Relaxed point defects in AgLiGa2S4 (I-4)

Each is one defect in a periodic cell, named by the atoms that it adds and removes. Nearby atoms may have rearranged, and its site needn't be the most stable one. Unless it was free, the lattice is the bulk crystal's, which may come from another functional.

One Ag vacancy (Ag7Ga16Li8S32), relaxed in r2SCAN+rVV10:
63
Lattice="-11.298 0 0 0 -11.298 0 16.9469 16.9469 10.2654" pbc="T T T"
Ga -8.509 -8.513 0.041
Ag -5.649 -5.649 0
Ga -2.789 -2.785 0.041
Ag -5.649 0 0.017
S -1.515 -1.346 1.204
S 1.515 1.346 1.204
S -7.234 -7.115 1.329
S -1.584 -7.103 1.317
S -4.064 -4.183 1.329
S 1.584 -4.195 1.317
S -7.232 -1.475 1.326
S -4.066 1.475 1.326
Li -0.029 -2.762 2.491
Ga -2.793 -0.028 2.508
Ga 2.793 0.028 2.508
Li 0.029 2.762 2.491
Ga 2.818 -5.655 2.563
Ga -2.818 -5.643 2.563
Li -5.651 -2.827 2.576
Li -5.647 2.827 2.576
S -1.353 -4.389 3.794
S 4.274 -4.412 3.814
S -4.273 -1.234 3.793
S 1.377 -1.245 3.799
S -1.377 1.245 3.799
S 4.273 1.234 3.793
S -4.274 4.412 3.814
S 1.353 4.389 3.794
Ag -2.834 -2.827 5.125
Ga 0 0 5.114
Ga 5.649 0 5.133
Ag 2.834 2.827 5.125
Ag 8.476 2.814 5.141
Ga 0 5.649 5.133
Ag 2.822 8.483 5.141
Ga 5.649 5.649 5.151
S 1.237 1.375 6.451
S 6.883 1.376 6.472
S 4.404 4.272 6.466
S 10.038 4.296 6.471
S 1.259 7.002 6.471
S 6.894 7.026 6.466
S 4.415 9.922 6.472
S 10.061 9.923 6.451
Ga 11.292 2.831 7.703
Ga 11.304 8.467 7.703
Li 2.822 11.3 7.689
Li 8.476 11.296 7.689
Ga 5.677 2.856 7.758
Li 8.411 5.62 7.775
Li 2.887 5.678 7.775
Ga 5.621 8.442 7.758
S 12.752 4.065 8.948
S 9.844 7.233 8.948
S 7.124 9.715 8.94
S 12.764 9.713 8.937
S 4.174 12.881 8.94
S 9.832 12.883 8.937
S 6.995 4.134 9.062
S 4.303 7.164 9.062
Ga 14.162 8.438 10.224
Ag 5.649 11.298 10.249
Ga 8.434 14.158 10.224
